Relaxed structures from a DFT study of these cases:
- Ge in place of one Ni atom 1.4 Å below the Al-terminated NiAl(100) surface
- Ge in place of one Ni atom 4.3 Å below the Al-terminated NiAl(100) surface

They can include metastable forms, forms that only their symmetry keeps from distorting, and reference structures, such as a clean host or a free molecule. Many lattices were held, and may come from another functional. Learned potentials proposed many of the starting structures, and made any amorphous part.

A slab (40 Al, 1 Ge and 31 Ni atoms), relaxed in rev-vdW-DF2 with the first 24 atoms held:
72
Lattice="8.1419 0 0 0 8.1419 0 0 0 25" pbc="T T F"
Al 2.035 0 5.5
Al 6.106 0 5.5
Al 0 2.035 5.5
Al 4.071 2.035 5.5
Al 2.035 4.071 5.5
Al 6.106 4.071 5.5
Al 0 6.106 5.5
Al 4.071 6.106 5.5
Ni 0 0 6.939
Ni 4.071 0 6.939
Ni 2.035 2.035 6.939
Ni 6.106 2.035 6.939
Ni 0 4.071 6.939
Ni 4.071 4.071 6.939
Ni 2.035 6.106 6.939
Ni 6.106 6.106 6.939
Al 2.035 0 8.379
Al 6.106 0 8.379
Al 0 2.035 8.379
Al 4.071 2.035 8.379
Al 2.035 4.071 8.379
Al 6.106 4.071 8.379
Al 0 6.106 8.379
Al 4.071 6.106 8.379
Ni 0 0.003 9.837
Ni 2.03 2.041 9.839
Ni 6.112 2.041 9.839
Ni 0 4.075 9.808
Ni 4.071 4.068 9.836
Ni 2.03 6.1 9.838
Ni 6.112 6.1 9.838
Ni 4.071 8.139 9.836
Al 4.071 2.022 11.257
Al 0 2.076 11.266
Al 2.004 4.07 11.267
Al 6.137 4.07 11.267
Al 0 6.083 11.267
Al 4.071 6.108 11.254
Al 2.043 8.14 11.256
Al 6.099 8.14 11.256
Ni 0.001 0.024 12.599
Ni 4.07 4.062 12.6
Ni 2.035 2.031 12.706
Ni 6.108 2.031 12.706
Ni 2.041 6.103 12.705
Ni 6.102 6.103 12.706
Ni 4.071 8.131 12.685
Ni 0 4.086 12.857
Al 0.001 1.914 14.13
Al 2.186 4.054 14.119
Al 5.954 4.054 14.117
Al 0.001 6.287 14.097
Al 4.071 2.019 14.154
Al 4.071 6.091 14.156
Al 2.038 8.136 14.154
Al 6.106 8.137 14.154
Ge 8.139 4.152 15.527
Ni 2.045 2.019 15.638
Ni 6.099 2.021 15.638
Ni 1.998 6.066 15.632
Ni 6.146 6.065 15.628
Ni 4.072 8.121 15.563
Ni 0.001 0.03 15.792
Ni 4.07 4.03 15.8
Al 4.072 1.949 17.035
Al 4.073 6.13 16.989
Al 2.089 8.12 17.012
Al 6.055 8.12 17.011
Al 0.001 2.071 17.161
Al 2.039 4.052 17.203
Al 6.101 4.052 17.205
Al -0.001 6.155 17.252

A slab (40 Al, 1 Ge and 31 Ni atoms), relaxed in rev-vdW-DF2 with the first 24 atoms held:
72
Lattice="8.1419 0 0 0 8.1419 0 0 0 25" pbc="T T F"
Al 2.035 0 5.5
Al 6.106 0 5.5
Al 0 2.035 5.5
Al 4.071 2.035 5.5
Al 2.035 4.071 5.5
Al 6.106 4.071 5.5
Al 0 6.106 5.5
Al 4.071 6.106 5.5
Ni 0 0 6.939
Ni 4.071 0 6.939
Ni 2.035 2.035 6.939
Ni 6.106 2.035 6.939
Ni 0 4.071 6.939
Ni 4.071 4.071 6.939
Ni 2.035 6.106 6.939
Ni 6.106 6.106 6.939
Al 2.035 0 8.379
Al 6.106 0 8.379
Al 0 2.035 8.379
Al 4.071 2.035 8.379
Al 2.035 4.071 8.379
Al 6.106 4.071 8.379
Al 0 6.106 8.379
Al 4.071 6.106 8.379
Ni 0 0 9.822
Ni 2.034 2.036 9.84
Ni 6.107 2.036 9.84
Ni 0 4.071 9.827
Ni 4.071 4.071 9.822
Ni 2.034 6.105 9.84
Ni 6.107 6.105 9.84
Ni 4.071 0 9.853
Al 2.026 0 11.264
Al 6.116 0 11.264
Al 0 2.034 11.26
Al 4.071 2.045 11.264
Al 2.037 4.071 11.26
Al 6.105 4.071 11.26
Al 0 6.108 11.26
Al 4.071 6.097 11.264
Ni 4.071 0 12.637
Ni 0 0 12.688
Ni 2.015 2.056 12.695
Ni 6.126 2.056 12.695
Ni 0 4.071 12.688
Ni 4.071 4.071 12.688
Ni 2.015 6.086 12.695
Ni 6.127 6.086 12.695
Al 2.01 0 14.106
Al 6.132 0 14.106
Al 4.071 2.061 14.106
Al 4.071 6.081 14.106
Al -0.001 2.059 14.176
Al 2.012 4.071 14.176
Al 6.13 4.071 14.176
Al 0 6.083 14.176
Ni 4.071 0 15.446
Ni 2.074 1.996 15.592
Ni 6.067 1.996 15.592
Ni 2.075 6.145 15.592
Ni 6.067 6.146 15.592
Ni 0 0 15.764
Ni 4.071 4.071 15.763
Al 2.1 0 16.994
Al 6.041 0 16.994
Al 4.071 1.97 16.994
Al 0 2.115 16.953
Al 1.956 4.071 16.953
Al 6.186 4.071 16.953
Al 0 6.027 16.953
Al 4.071 6.171 16.994
Ge 0 4.071 18.669

A slab (40 Al, 1 Ge and 31 Ni atoms), relaxed in rev-vdW-DF2 with the first 24 atoms held:
72
Lattice="8.1419 0 0 0 8.1419 0 0 0 25" pbc="T T F"
Al 2.035 0 5.5
Al 6.106 0 5.5
Al 0 2.035 5.5
Al 4.071 2.035 5.5
Al 2.035 4.071 5.5
Al 6.106 4.071 5.5
Al 0 6.106 5.5
Al 4.071 6.106 5.5
Ni 0 0 6.939
Ni 4.071 0 6.939
Ni 2.035 2.035 6.939
Ni 6.106 2.035 6.939
Ni 0 4.071 6.939
Ni 4.071 4.071 6.939
Ni 2.035 6.106 6.939
Ni 6.106 6.106 6.939
Al 2.035 0 8.379
Al 6.106 0 8.379
Al 0 2.035 8.379
Al 4.071 2.035 8.379
Al 2.035 4.071 8.379
Al 6.106 4.071 8.379
Al 0 6.106 8.379
Al 4.071 6.106 8.379
Ni 0 0 9.78
Ni 4.071 0 9.818
Ni 0 4.071 9.818
Ni 2.027 2.027 9.857
Ni 6.115 2.027 9.857
Ni 4.071 4.071 9.858
Ni 2.027 6.115 9.857
Ni 6.115 6.115 9.857
Al 2.078 0 11.237
Al 6.064 0 11.237
Al 0 2.078 11.237
Al 0 6.064 11.237
Al 4.071 2.044 11.287
Al 2.044 4.071 11.287
Al 6.098 4.071 11.287
Al 4.07 6.098 11.287
Ni 4.071 0 12.681
Ni 2.033 2.033 12.745
Ni 6.11 2.032 12.746
Ni 0 4.071 12.68
Ni 4.071 4.071 12.717
Ni 2.031 6.111 12.746
Ni 6.109 6.109 12.746
Ge 0 0 12.872
Al 4.072 2.042 14.198
Al 2.042 4.072 14.198
Al 6.1 4.07 14.198
Al 4.07 6.101 14.198
Al 2.217 0.003 14.286
Al 0.002 2.217 14.286
Al 8.14 5.924 14.286
Al 5.924 8.14 14.286
Ni -0.001 0 15.41
Ni 4.072 4.072 15.626
Ni 2.034 2.035 15.7
Ni 6.111 2.031 15.695
Ni 2.03 6.112 15.695
Ni 6.107 6.108 15.698
Ni 4.07 0.001 15.954
Ni 0.001 4.071 15.954
Al 1.938 0.001 17.105
Al 0 1.939 17.105
Al 4.074 2.086 17.088
Al 2.086 4.074 17.088
Al 6.057 4.069 17.088
Al 4.068 6.057 17.088
Al 8.141 6.203 17.104
Al 6.202 8.141 17.104
